Relaxed crystal structures

TaW3C4 (P63/mmc), relaxed in r2SCAN:
{"group": "P6_3/mmc", "cell": {"a": 2.944, "c": 22.793}, "sites": [["Ta", "2a", 0, 0, 0], ["W", "4e", 0, 0, 0.1259], ["W", "2b", 0, 0, 0.25], ["C", "4f", "1/3", "2/3", 0.0655], ["C", "4f", "1/3", "2/3", 0.1882]]}

TaC (P63/mmc), relaxed in r2SCAN:
{"group": "P6_3/mmc", "cell": {"a": 3.135, "c": 5.504}, "sites": [["Ta", "2a", 0, 0, 0], ["C", "2c", "1/3", "2/3", 0.25]]}

Ta5VN6 (P-6m2), relaxed in r2SCAN:
{"group": "P-6m2", "cell": {"a": 5.818, "c": 8.548}, "sites": [["Ta", "1a", 0, 0, 0], ["V", "2g", 0, 0, 0.3367], ["Ta", "3j", 0.5, 0.5, 0], ["Ta", "6n", 0.4988, 0.5012, 0.3341], ["N", "6n", 0.1655, 0.8345, 0.1695], ["N", "3k", 0.165, 0.835, 0.5], ["N", "2i", "2/3", "1/3", 0.168], ["N", "1f", "2/3", "1/3", 0.5]]}

Ta5CN4 (P63/mmc), relaxed in r2SCAN:
{"group": "P6_3/mmc", "cell": {"a": 2.962, "c": 28.5}, "sites": [["C", "2a", 0, 0, 0], ["N", "4e", 0, 0, 0.0997], ["N", "4e", 0, 0, 0.1996], ["Ta", "4f", "1/3", "2/3", 0.0472], ["Ta", "4f", "1/3", "2/3", 0.149], ["Ta", "2c", "1/3", "2/3", 0.25]]}

VW3C4 (P63/mmc), relaxed in PBEsol:
{"group": "P6_3/mmc", "cell": {"a": 2.888, "c": 22.197}, "sites": [["V", "2a", 0, 0, 0], ["W", "4e", 0, 0, 0.1223], ["W", "2b", 0, 0, 0.25], ["C", "4f", "1/3", "2/3", 0.0595], ["C", "4f", "1/3", "2/3", 0.1864]]}

VW3C4 (P63/mmc), relaxed in PBEsol:
{"group": "P6_3/mmc", "cell": {"a": 2.925, "c": 21.302}, "sites": [["V", "2a", 0, 0, 0], ["W", "4f", "1/3", "2/3", 0.1177], ["W", "2c", "1/3", "2/3", 0.25], ["C", "4f", "2/3", "1/3", 0.0566], ["C", "4f", "2/3", "1/3", 0.1848]]}

VW3C4 (P63mc), relaxed in PBEsol:
{"group": "P6_3mc", "cell": {"a": 2.898, "c": 21.865}, "sites": [["V", "2b", "1/3", "2/3", 0.0545], ["W", "2b", "1/3", "2/3", 0.1797], ["W", "2b", "1/3", "2/3", 0.3096], ["W", "2b", "1/3", "2/3", 0.4392], ["C", "2a", 0, 0, -0.0008], ["C", "2a", 0, 0, 0.1171], ["C", "2a", 0, 0, 0.2451], ["C", "2a", 0, 0, 0.3734]]}

Ti2VC3 (C2/m), relaxed in r2SCAN:
{"group": "C2/m", "cell": {"a": 5.218, "b": 9.039, "c": 5.223, "beta": 109.46}, "sites": [["V", "4g", 0, 0.1664, 0], ["Ti", "2b", 0, 0.5, 0], ["Ti", "2c", 0, 0, 0.5], ["Ti", "4h", 0, 0.334, 0.5], ["C", "4i", 0.2435, 0, 0.2428], ["C", "8j", 0.2501, 0.3314, 0.2441]]}
